Relaxed structures from a DFT study of Si substituting for Ir at the Σ5 (310)[001] symmetric tilt grain boundary in CsCl-type IrAl

They can include metastable forms and reference structures, such as a clean host or a free molecule. Learned potentials proposed many of the starting structures, and made any amorphous part.

A periodic cell (Al78Ir77Si), relaxed in r2SCAN with the first 24 atoms held:
156
Lattice="8.9808 0 0 0 9.4666 0 0 0 25.6128" pbc="T T T"
Al 1.497 4.186 0
Al 4.49 4.186 0
Al 7.484 4.186 0
Ir 0 9.082 0
Ir 2.994 9.082 0
Ir 5.987 9.082 0
Al 1.497 1.358 1.299
Al 4.49 1.358 1.299
Al 7.484 1.358 1.299
Ir 0 6.044 1.29
Ir 2.994 6.044 1.29
Ir 5.987 6.044 1.29
Al 1.497 7.976 1.957
Al 4.49 7.976 1.957
Al 7.484 7.976 1.957
Al 1.497 7.976 23.656
Al 4.49 7.976 23.656
Al 7.484 7.976 23.656
Al 1.497 1.358 24.313
Al 4.49 1.358 24.313
Al 7.484 1.358 24.313
Ir 0 6.044 24.323
Ir 2.994 6.044 24.323
Ir 5.987 6.044 24.323
Ir 0.007 3.26 2.085
Ir 3 3.26 2.083
Ir 5.994 3.26 2.082
Ir 0.007 0.386 3.062
Ir 3 0.392 3.071
Ir 5.993 0.391 3.07
Al 1.504 5.175 3.076
Al 4.497 5.176 3.076
Al 7.492 5.176 3.075
Al 1.509 2.359 3.981
Al 4.503 2.36 3.981
Al 7.496 2.359 3.978
Ir 0.012 7.082 4.032
Ir 3.005 7.081 4.03
Ir 5.999 7.082 4.034
Ir 0.015 4.239 4.984
Ir 3.009 4.239 4.98
Ir 6.005 4.24 4.976
Al 1.513 8.946 4.962
Al 4.505 8.946 4.965
Al 7.499 8.946 4.962
Ir 0.017 1.402 5.866
Ir 3.014 1.409 5.878
Ir 6.009 1.406 5.877
Al 1.513 6.146 5.906
Al 4.51 6.144 5.909
Al 7.506 6.149 5.901
Ir 3.017 8.034 6.849
Al 1.513 3.307 6.87
Al 4.529 3.312 6.861
Al 7.504 3.306 6.868
Ir 0.019 8.038 6.859
Ir 6.011 8.041 6.864
Al 1.519 0.497 7.753
Al 4.528 0.504 7.777
Al 7.502 0.502 7.78
Ir 0.02 5.21 7.816
Ir 3.012 5.209 7.805
Ir 6.031 5.214 7.803
Ir 0.012 2.393 8.749
Ir 3.04 2.386 8.706
Ir 6.026 2.376 8.742
Al 1.523 7.092 8.782
Al 4.53 7.079 8.785
Al 7.507 7.091 8.793
Ir 3.038 9.027 9.618
Ir 0.016 9.069 9.642
Al 4.564 4.32 9.67
Ir 6.015 9.05 9.669
Al 1.445 4.287 9.784
Al 7.589 4.265 9.834
Al 1.568 1.395 10.508
Ir 0.043 6.237 10.716
Ir 3.033 6.203 10.723
Ir 6.03 6.214 10.735
Al 4.547 1.427 10.799
Al 7.532 1.509 10.836
Ir 3.027 3.364 11.419
Ir 5.994 3.401 11.508
Al 1.547 8.188 11.485
Al 4.5 8.156 11.497
Al 7.519 8.174 11.492
Si 1.322 2.47 12.65
Al 4.455 5.28 12.813
Al 7.539 5.282 12.761
Al 1.453 5.364 12.783
Ir 5.988 0.445 12.858
Ir 0.007 0.478 12.907
Ir 2.986 0.47 12.969
Ir 2.951 3.421 14.132
Ir 5.962 3.458 14.094
Ir 8.915 3.485 14.104
Al 1.482 8.127 14.122
Al 4.468 8.134 14.121
Al 7.423 8.119 14.12
Al 4.505 1.509 14.826
Al 7.435 1.503 14.821
Ir 2.962 6.224 14.91
Ir 5.943 6.231 14.917
Ir 8.935 6.233 14.918
Al 1.47 1.465 14.998
Al 1.456 4.336 15.926
Al 4.478 4.323 15.929
Ir 2.977 9.067 15.946
Ir 5.96 9.076 15.938
Ir 8.944 9.065 15.922
Al 7.413 4.34 15.95
Al 1.47 7.112 16.825
Al 4.467 7.109 16.829
Al 7.453 7.112 16.831
Ir 2.973 2.404 16.888
Ir 5.961 2.394 16.886
Ir 8.938 2.394 16.883
Al 1.471 0.512 17.826
Al 4.47 0.517 17.825
Al 7.46 0.512 17.823
Ir 2.97 5.234 17.828
Ir 5.959 5.236 17.84
Ir 8.954 5.23 17.827
Ir 2.973 8.062 18.737
Ir 5.967 8.061 18.741
Ir 8.961 8.062 18.735
Al 1.474 3.321 18.752
Al 4.473 3.322 18.761
Al 7.458 3.321 18.763
Ir 2.975 1.42 19.724
Ir 5.971 1.417 19.73
Ir 8.964 1.418 19.729
Al 1.48 6.166 19.718
Al 4.469 6.168 19.724
Al 7.468 6.167 19.723
Ir 2.978 4.25 20.639
Ir 8.967 4.25 20.639
Ir 5.972 4.25 20.644
Al 1.483 8.962 20.644
Al 4.476 8.962 20.644
Al 7.471 8.961 20.645
Al 1.486 2.365 21.631
Al 4.48 2.365 21.631
Al 7.473 2.365 21.633
Ir 2.981 7.095 21.577
Ir 5.976 7.095 21.579
Ir 8.97 7.094 21.578
Ir 2.987 0.396 22.536
Ir 5.981 0.395 22.539
Ir 8.975 0.394 22.54
Al 1.491 5.179 22.54
Al 4.483 5.18 22.541
Al 7.478 5.179 22.541
Ir 2.989 3.261 23.529
Ir 5.982 3.261 23.531
Ir 8.976 3.26 23.529

A periodic cell (Al78Ir77Si), relaxed in r2SCAN with the first 24 atoms held:
156
Lattice="8.9808 0 0 0 9.4666 0 0 0 25.6128" pbc="T T T"
Al 1.497 4.186 0
Al 4.49 4.186 0
Al 7.484 4.186 0
Ir 0 9.082 0
Ir 2.994 9.082 0
Ir 5.987 9.082 0
Al 1.497 1.358 1.299
Al 4.49 1.358 1.299
Al 7.484 1.358 1.299
Ir 0 6.044 1.29
Ir 2.994 6.044 1.29
Ir 5.987 6.044 1.29
Al 1.497 7.976 1.957
Al 4.49 7.976 1.957
Al 7.484 7.976 1.957
Al 1.497 7.976 23.656
Al 4.49 7.976 23.656
Al 7.484 7.976 23.656
Al 1.497 1.358 24.313
Al 4.49 1.358 24.313
Al 7.484 1.358 24.313
Ir 0 6.044 24.323
Ir 2.994 6.044 24.323
Ir 5.987 6.044 24.323
Ir 0.002 3.261 2.079
Ir 2.995 3.261 2.081
Ir 5.988 3.261 2.08
Ir 0.001 0.397 3.068
Ir 2.993 0.395 3.07
Ir 5.987 0.393 3.066
Al 1.497 5.179 3.07
Al 4.49 5.179 3.069
Al 7.485 5.179 3.068
Al 1.497 2.364 3.978
Al 4.49 2.364 3.976
Al 7.485 2.365 3.974
Ir 0.001 7.092 4.022
Ir 2.994 7.093 4.028
Ir 5.986 7.093 4.029
Ir 0.001 4.248 4.968
Ir 2.994 4.248 4.969
Ir 5.987 4.25 4.963
Al 1.495 8.957 4.962
Al 4.489 8.957 4.964
Al 7.486 8.956 4.96
Ir 2.994 1.415 5.876
Ir 5.989 1.411 5.868
Ir 8.979 1.417 5.872
Al 1.496 6.164 5.888
Al 4.489 6.166 5.886
Al 7.487 6.166 5.882
Al 4.503 3.316 6.848
Al 7.473 3.319 6.842
Ir 8.98 8.048 6.85
Al 1.497 3.319 6.852
Ir 2.995 8.055 6.864
Ir 5.987 8.057 6.865
Al 1.486 0.501 7.764
Al 4.498 0.512 7.775
Al 7.484 0.507 7.78
Ir 2.996 5.23 7.778
Ir 5.989 5.234 7.768
Ir 8.978 5.235 7.781
Ir 3.009 2.393 8.704
Ir 5.993 2.381 8.717
Ir 8.963 2.41 8.688
Al 1.483 7.11 8.787
Al 4.497 7.101 8.778
Al 7.487 7.107 8.786
Ir 3.013 9.059 9.65
Al 1.497 4.349 9.672
Al 4.522 4.304 9.673
Al 7.458 4.333 9.669
Ir 5.975 9.069 9.666
Ir 8.96 9.062 9.653
Al 1.48 1.434 10.509
Ir 3.003 6.207 10.694
Ir 5.977 6.207 10.688
Al 4.53 1.472 10.803
Ir 8.971 6.277 10.764
Al 7.513 1.436 10.878
Ir 0.009 3.422 11.413
Ir 3.004 3.4 11.454
Ir 6.006 3.41 11.487
Al 4.491 8.109 11.492
Al 1.53 8.164 11.474
Al 7.44 8.15 11.491
Ir 5.962 0.347 12.803
Ir 2.913 0.428 12.797
Si 1.372 2.205 12.808
Al 4.488 5.226 12.807
Al 7.517 5.222 12.807
Al 1.496 5.325 12.808
Ir 6.005 3.417 14.128
Al 4.486 8.116 14.122
Al 1.531 8.171 14.14
Al 7.438 8.155 14.123
Ir 0.009 3.428 14.2
Ir 3.001 3.408 14.162
Al 7.511 1.441 14.734
Al 4.528 1.476 14.805
Ir 8.971 6.283 14.849
Ir 3.003 6.214 14.922
Ir 5.976 6.214 14.926
Al 1.481 1.441 15.109
Al 4.521 4.309 15.941
Al 7.458 4.338 15.945
Al 1.496 4.355 15.944
Ir 5.973 9.075 15.948
Ir 3.013 9.066 15.966
Ir 8.96 9.068 15.96
Al 1.482 7.114 16.826
Al 4.496 7.105 16.837
Al 7.487 7.112 16.827
Ir 3.009 2.398 16.91
Ir 5.992 2.386 16.897
Ir 8.962 2.414 16.926
Al 4.498 0.516 17.839
Al 7.483 0.51 17.833
Ir 2.996 5.234 17.836
Ir 5.989 5.238 17.846
Ir 8.977 5.239 17.834
Al 1.484 0.504 17.851
Ir 5.986 8.06 18.748
Al 1.497 3.322 18.761
Al 4.503 3.32 18.766
Al 7.472 3.322 18.772
Ir 2.994 8.057 18.75
Ir 8.979 8.051 18.764
Ir 2.993 1.417 19.738
Ir 5.988 1.413 19.745
Ir 8.978 1.419 19.742
Al 1.496 6.165 19.726
Al 4.488 6.167 19.728
Al 7.486 6.168 19.732
Ir 0 4.25 20.645
Ir 2.993 4.25 20.644
Al 4.489 8.959 20.649
Ir 5.986 4.251 20.65
Al 1.494 8.958 20.651
Al 7.486 8.957 20.653
Al 1.496 2.365 21.636
Al 4.49 2.365 21.637
Al 7.484 2.366 21.639
Ir 0 7.093 21.591
Ir 2.993 7.094 21.585
Ir 5.985 7.094 21.585
Ir 0 0.397 22.544
Ir 2.993 0.395 22.543
Ir 5.987 0.393 22.546
Al 1.497 5.179 22.543
Al 4.489 5.179 22.544
Al 7.485 5.18 22.544
Ir 0.001 3.261 23.534
Ir 2.994 3.26 23.532
Ir 5.987 3.26 23.534

A periodic cell (Al78Ir77Si), relaxed in r2SCAN with the first 24 atoms held:
156
Lattice="8.9808 0 0 0 9.4666 0 0 0 25.6128" pbc="T T T"
Al 1.497 4.186 0
Al 4.49 4.186 0
Al 7.484 4.186 0
Ir 0 9.082 0
Ir 2.994 9.082 0
Ir 5.987 9.082 0
Al 1.497 1.358 1.299
Al 4.49 1.358 1.299
Al 7.484 1.358 1.299
Ir 0 6.044 1.29
Ir 2.994 6.044 1.29
Ir 5.987 6.044 1.29
Al 1.497 7.976 1.957
Al 4.49 7.976 1.957
Al 7.484 7.976 1.957
Al 1.497 7.976 23.656
Al 4.49 7.976 23.656
Al 7.484 7.976 23.656
Al 1.497 1.358 24.313
Al 4.49 1.358 24.313
Al 7.484 1.358 24.313
Ir 0 6.044 24.323
Ir 2.994 6.044 24.323
Ir 5.987 6.044 24.323
Ir 0.003 3.266 2.094
Ir 2.996 3.267 2.095
Ir 5.993 3.267 2.095
Ir 0.003 0.405 3.085
Ir 2.995 0.404 3.082
Ir 5.99 0.404 3.083
Al 1.498 5.188 3.087
Al 4.493 5.188 3.086
Al 7.487 5.189 3.087
Al 1.501 2.376 3.996
Al 4.494 2.375 3.996
Al 7.487 2.373 3.998
Ir 2.994 7.104 4.048
Ir 5.992 7.105 4.047
Ir 0.005 7.106 4.055
Ir 0.005 4.269 5.013
Ir 2.995 4.266 5
Ir 5.993 4.264 4.997
Al 1.504 8.978 4.984
Al 4.49 8.976 4.98
Al 7.492 8.98 4.984
Ir 0.01 1.44 5.909
Ir 2.997 1.433 5.903
Ir 5.989 1.429 5.902
Al 1.499 6.182 5.928
Al 4.492 6.185 5.906
Al 7.495 6.184 5.92
Al 1.51 3.346 6.896
Al 4.489 3.331 6.886
Al 7.488 3.334 6.883
Ir 0.017 8.094 6.908
Ir 2.998 8.079 6.904
Ir 5.993 8.084 6.889
Al 1.515 0.544 7.826
Al 4.478 0.512 7.817
Al 7.502 0.549 7.814
Ir 3.014 5.263 7.82
Ir 5.982 5.26 7.804
Ir 0.005 5.296 7.879
Ir 5.969 2.37 8.739
Ir 3.005 2.395 8.761
Ir 0.018 2.453 8.758
Al 4.524 7.144 8.818
Al 7.502 7.193 8.773
Al 1.503 7.142 8.853
Al 7.39 4.199 9.613
Al 1.576 4.325 9.69
Al 4.512 4.312 9.723
Ir 3.003 9.09 9.747
Ir 6.003 9.103 9.712
Ir 0.019 9.164 9.714
Ir 3.093 6.235 10.701
Ir 6.178 6.211 10.695
Si 8.727 5.958 10.836
Al 1.494 1.513 10.909
Al 4.482 1.489 10.884
Al 7.517 1.523 10.903
Ir 5.99 3.419 11.506
Ir 2.993 3.452 11.511
Ir 8.966 3.631 11.466
Al 1.456 8.017 11.462
Al 4.537 8.113 11.512
Al 7.493 8.193 11.485
Ir 0.01 0.285 12.827
Ir 2.997 0.366 12.825
Ir 5.981 0.386 12.841
Al 4.487 5.273 12.822
Al 1.576 5.238 12.879
Al 7.368 5.166 12.986
Ir 8.979 3.348 14.091
Ir 2.996 3.375 14.113
Ir 5.958 3.354 14.123
Al 1.514 8.037 14.072
Al 7.456 8.041 14.089
Al 4.478 8.062 14.098
Al 1.497 1.435 14.762
Al 4.47 1.43 14.784
Al 7.486 1.437 14.766
Ir 8.972 6.148 14.876
Ir 2.996 6.158 14.939
Ir 5.955 6.162 14.936
Al 1.488 4.24 15.889
Al 4.479 4.24 15.918
Al 7.477 4.237 15.89
Ir 2.983 9.026 15.89
Ir 5.981 9.027 15.892
Ir 8.977 9.022 15.873
Al 1.487 7.071 16.804
Al 4.48 7.078 16.83
Al 7.481 7.072 16.803
Ir 2.985 2.335 16.866
Ir 5.981 2.334 16.866
Ir 8.976 2.335 16.855
Al 1.488 0.472 17.788
Al 4.484 0.474 17.794
Al 7.481 0.472 17.786
Ir 2.984 5.189 17.812
Ir 5.985 5.191 17.808
Ir 8.974 5.194 17.788
Al 1.491 3.279 18.726
Al 4.485 3.278 18.73
Al 7.479 3.279 18.724
Ir 2.985 8.03 18.715
Ir 5.985 8.03 18.714
Ir 8.975 8.03 18.709
Ir 2.988 1.384 19.712
Ir 5.984 1.384 19.712
Ir 8.976 1.386 19.707
Al 1.491 6.135 19.698
Al 4.486 6.134 19.7
Al 7.48 6.135 19.697
Ir 2.989 4.223 20.623
Ir 5.984 4.224 20.622
Ir 8.976 4.226 20.614
Al 1.492 8.939 20.631
Al 4.487 8.938 20.63
Al 7.481 8.939 20.63
Al 1.494 2.347 21.616
Al 4.488 2.346 21.616
Al 7.481 2.347 21.615
Ir 2.99 7.075 21.563
Ir 5.985 7.075 21.563
Ir 8.977 7.076 21.562
Ir 2.992 0.383 22.532
Ir 5.986 0.383 22.532
Ir 8.979 0.385 22.529
Al 1.495 5.169 22.53
Al 4.488 5.17 22.53
Al 7.482 5.169 22.53
Ir 2.992 3.255 23.52
Ir 5.986 3.256 23.519
Ir 8.979 3.256 23.519

A periodic cell (Al78Ir77Si), relaxed in r2SCAN with the first 24 atoms held:
156
Lattice="8.9808 0 0 0 9.4666 0 0 0 25.6128" pbc="T T T"
Al 1.497 4.186 0
Al 4.49 4.186 0
Al 7.484 4.186 0
Ir 0 9.082 0
Ir 2.994 9.082 0
Ir 5.987 9.082 0
Al 1.497 1.358 1.299
Al 4.49 1.358 1.299
Al 7.484 1.358 1.299
Ir 0 6.044 1.29
Ir 2.994 6.044 1.29
Ir 5.987 6.044 1.29
Al 1.497 7.976 1.957
Al 4.49 7.976 1.957
Al 7.484 7.976 1.957
Al 1.497 7.976 23.656
Al 4.49 7.976 23.656
Al 7.484 7.976 23.656
Al 1.497 1.358 24.313
Al 4.49 1.358 24.313
Al 7.484 1.358 24.313
Ir 0 6.044 24.323
Ir 2.994 6.044 24.323
Ir 5.987 6.044 24.323
Ir 0.001 3.264 2.091
Ir 2.991 3.264 2.082
Ir 5.99 3.265 2.083
Ir 0.001 0.394 3.085
Ir 2.993 0.394 3.079
Ir 5.987 0.394 3.076
Al 1.497 5.181 3.087
Al 4.49 5.182 3.084
Al 7.485 5.181 3.087
Al 1.498 2.368 3.988
Al 4.485 2.379 3.967
Al 7.488 2.369 3.986
Ir 5.99 7.089 4.05
Ir 0.001 7.094 4.069
Ir 2.99 7.089 4.053
Ir 0.002 4.25 5.001
Ir 2.992 4.247 4.993
Ir 5.988 4.248 4.991
Al 4.488 8.947 4.979
Al 1.498 8.955 4.989
Al 7.484 8.956 4.979
Ir 0.004 1.42 5.893
Ir 3.01 1.422 5.879
Ir 5.96 1.429 5.862
Al 1.492 6.166 5.933
Al 4.489 6.152 5.917
Al 7.492 6.161 5.929
Al 1.498 3.309 6.903
Al 4.488 3.316 6.894
Al 7.488 3.316 6.895
Ir 3 8.047 6.907
Ir 5.985 8.043 6.894
Ir 8.976 8.107 6.988
Al 1.599 0.534 7.745
Al 7.371 0.562 7.679
Al 4.498 0.504 7.831
Ir 0.006 5.207 7.831
Ir 2.994 5.221 7.821
Ir 5.987 5.217 7.817
Ir 8.974 2.252 8.767
Ir 3.003 2.379 8.769
Ir 5.984 2.387 8.765
Al 7.487 7.047 8.831
Al 1.498 7.088 8.844
Al 4.502 7.114 8.832
Si 8.888 9.26 9.492
Al 1.499 4.268 9.738
Al 4.489 4.327 9.736
Al 7.497 4.263 9.74
Ir 2.996 9.074 9.723
Ir 6.099 9.079 9.693
Ir 2.993 6.237 10.746
Ir 6.008 6.229 10.742
Ir 0.009 6.122 10.763
Al 1.546 1.483 10.902
Al 4.502 1.482 10.86
Al 7.431 1.502 10.955
Al 1.36 8.19 11.418
Ir 0.009 3.342 11.519
Ir 3.01 3.438 11.53
Ir 5.972 3.447 11.53
Al 4.527 8.156 11.492
Al 7.613 8.151 11.472
Ir 3.002 0.4 12.84
Al 1.481 5.257 12.821
Al 4.492 5.291 12.821
Al 7.514 5.255 12.825
Ir 0.004 0.447 12.928
Ir 5.992 0.404 12.865
Ir 0.004 3.397 14.11
Ir 2.997 3.417 14.105
Ir 5.99 3.417 14.106
Al 1.497 8.104 14.076
Al 4.49 8.099 14.103
Al 7.491 8.108 14.098
Al 1.512 1.484 14.803
Al 4.492 1.482 14.779
Al 7.479 1.486 14.813
Ir 0.003 6.202 14.899
Ir 2.993 6.199 14.9
Ir 5.989 6.198 14.902
Al 1.496 4.285 15.896
Al 4.493 4.284 15.897
Al 7.49 4.286 15.896
Ir 0.005 9.052 15.912
Ir 2.995 9.057 15.893
Ir 5.988 9.057 15.898
Al 1.496 7.099 16.805
Al 4.492 7.095 16.805
Al 7.49 7.099 16.806
Ir 0.003 2.375 16.873
Ir 2.996 2.37 16.866
Ir 5.989 2.37 16.867
Al 1.498 0.501 17.797
Al 4.491 0.501 17.794
Al 7.488 0.5 17.797
Ir 0.002 5.217 17.808
Ir 2.995 5.217 17.806
Ir 5.991 5.217 17.806
Al 1.5 3.304 18.733
Al 4.492 3.304 18.732
Al 7.485 3.304 18.733
Ir 0.002 8.05 18.719
Ir 2.996 8.051 18.711
Ir 5.988 8.051 18.712
Ir 0.002 1.405 19.716
Ir 2.995 1.404 19.714
Ir 5.988 1.404 19.715
Al 1.498 6.154 19.7
Al 4.492 6.154 19.698
Al 7.485 6.154 19.7
Ir 0.001 4.24 20.624
Ir 2.994 4.24 20.624
Ir 5.988 4.24 20.624
Al 1.498 8.952 20.63
Al 4.492 8.953 20.629
Al 7.485 8.952 20.631
Al 1.498 2.358 21.62
Al 4.492 2.358 21.619
Al 7.485 2.358 21.619
Ir 0.001 7.087 21.566
Ir 2.995 7.087 21.564
Ir 5.987 7.087 21.564
Ir 0.001 0.391 22.533
Ir 2.994 0.39 22.532
Ir 5.987 0.39 22.533
Al 1.498 5.177 22.53
Al 4.491 5.177 22.53
Al 7.485 5.177 22.53
Ir 0.001 3.26 23.524
Ir 2.995 3.259 23.522
Ir 5.988 3.259 23.522

A slab (Al78Ir77Si), relaxed in r2SCAN with the first 24 atoms held:
156
Lattice="8.9808 0 0 0 9.4666 0 0 0 38.58" pbc="T T F"
Al 1.499 7.913 16.852
Al 4.492 7.913 16.852
Al 7.486 7.913 16.852
Al 1.499 1.309 17.515
Al 4.492 1.309 17.515
Al 7.486 1.309 17.515
Ir 0.002 5.98 17.542
Ir 2.995 5.98 17.542
Ir 5.989 5.98 17.542
Al 1.499 4.112 18.808
Al 4.492 4.112 18.808
Al 7.486 4.112 18.808
Ir 0.002 9.014 18.815
Ir 2.995 9.014 18.815
Ir 5.989 9.014 18.815
Al 1.499 1.297 20.113
Al 4.492 1.297 20.113
Al 7.486 1.297 20.113
Ir 0.002 5.979 20.097
Ir 2.995 5.979 20.097
Ir 5.989 5.979 20.097
Al 1.499 7.908 20.777
Al 4.492 7.908 20.777
Al 7.486 7.908 20.777
Al 4.537 5.078 6.441
Al 1.452 5.083 6.505
Al 7.441 5.113 6.53
Ir 8.961 3.324 7.329
Ir 3.011 3.338 7.354
Ir 5.982 3.256 7.354
Si 1.439 7.893 7.555
Al 4.483 1.317 8.004
Al 7.439 1.333 8.062
Al 1.55 1.427 8.06
Ir 2.934 6.221 8.14
Ir 5.954 6.138 8.19
Ir 0.05 9.028 9.041
Al 1.468 4.29 9.117
Al 4.516 4.25 9.132
Al 7.489 4.3 9.115
Ir 2.991 9.004 9.067
Ir 5.992 8.987 9.098
Al 7.576 7.085 9.838
Al 1.45 7.05 10.046
Al 4.493 7.122 9.993
Ir 3.002 2.332 10.096
Ir 5.993 2.342 10.101
Ir 8.972 2.344 10.08
Al 1.503 0.431 10.944
Al 7.459 0.42 10.944
Al 4.524 0.423 10.952
Ir 3.001 5.19 10.996
Ir 5.993 5.205 11.024
Ir 8.97 5.195 11.009
Al 1.494 3.268 11.93
Al 4.501 3.274 11.936
Al 7.483 3.268 11.938
Ir 2.996 8.001 11.941
Ir 8.97 8.012 11.922
Ir 5.999 7.988 11.954
Ir 0.001 1.354 12.898
Ir 2.998 1.352 12.905
Ir 5.99 1.355 12.915
Al 1.496 6.111 12.905
Al 4.494 6.115 12.902
Al 7.486 6.114 12.907
Ir 0.003 4.19 13.841
Ir 2.995 4.198 13.819
Ir 5.99 4.197 13.833
Al 1.496 8.908 13.821
Al 4.498 8.906 13.825
Al 7.483 8.91 13.829
Al 1.5 2.3 14.802
Al 4.491 2.304 14.805
Al 7.487 2.3 14.808
Ir 0.002 7.042 14.78
Ir 2.994 7.04 14.786
Ir 5.989 7.038 14.793
Ir 0.002 0.341 15.736
Ir 2.995 0.34 15.736
Ir 5.989 0.34 15.742
Al 1.501 5.128 15.734
Al 4.49 5.127 15.733
Al 7.486 5.128 15.736
Ir 0.003 3.208 16.721
Ir 2.995 3.209 16.712
Ir 5.991 3.209 16.715
Ir 0.002 3.203 20.903
Ir 2.996 3.203 20.904
Ir 5.989 3.203 20.903
Ir 0.002 0.332 21.89
Ir 2.995 0.331 21.89
Ir 5.989 0.331 21.89
Al 1.499 5.12 21.896
Al 4.492 5.12 21.896
Al 7.486 5.12 21.896
Al 1.499 2.296 22.811
Al 4.492 2.296 22.811
Al 7.486 2.296 22.811
Ir 0.002 7.03 22.853
Ir 2.996 7.03 22.853
Ir 5.989 7.03 22.853
Ir 0.002 4.183 23.789
Ir 2.996 4.183 23.789
Ir 5.989 4.183 23.789
Al 1.499 8.891 23.808
Al 4.492 8.89 23.808
Al 7.486 8.891 23.808
Ir 0.002 1.347 24.709
Ir 2.996 1.346 24.709
Ir 5.989 1.346 24.709
Al 1.499 6.098 24.735
Al 4.493 6.098 24.735
Al 7.486 6.098 24.735
Al 1.499 3.261 25.684
Al 4.493 3.261 25.684
Al 7.486 3.261 25.684
Ir 0.002 7.982 25.703
Ir 2.996 7.982 25.703
Ir 5.989 7.982 25.703
Ir 0.003 5.151 26.605
Ir 2.996 5.151 26.606
Ir 5.99 5.151 26.606
Al 1.499 0.422 26.651
Al 4.493 0.422 26.651
Al 7.487 0.422 26.651
Ir 0.003 2.34 27.538
Ir 2.996 2.34 27.538
Ir 5.99 2.34 27.538
Al 1.5 7.039 27.661
Al 4.493 7.039 27.661
Al 7.487 7.039 27.661
Ir 0.003 8.967 28.495
Ir 2.996 8.967 28.495
Ir 5.99 8.967 28.495
Al 1.5 4.286 28.593
Al 4.493 4.286 28.593
Al 7.487 4.286 28.593
Al 1.5 1.416 29.472
Al 4.493 1.416 29.472
Al 7.487 1.416 29.472
Ir 0.002 6.163 29.475
Ir 2.996 6.163 29.475
Ir 5.989 6.163 29.475
Ir 0.003 3.306 30.369
Ir 2.997 3.306 30.369
Ir 5.99 3.306 30.369
Al 1.5 7.923 30.559
Al 4.494 7.923 30.559
Al 7.487 7.923 30.56
Ir 0.004 0.408 31.245
Ir 2.997 0.408 31.245
Ir 5.991 0.408 31.245
Al 1.5 2.236 32.084
Al 4.494 2.236 32.084
Al 7.487 2.236 32.084
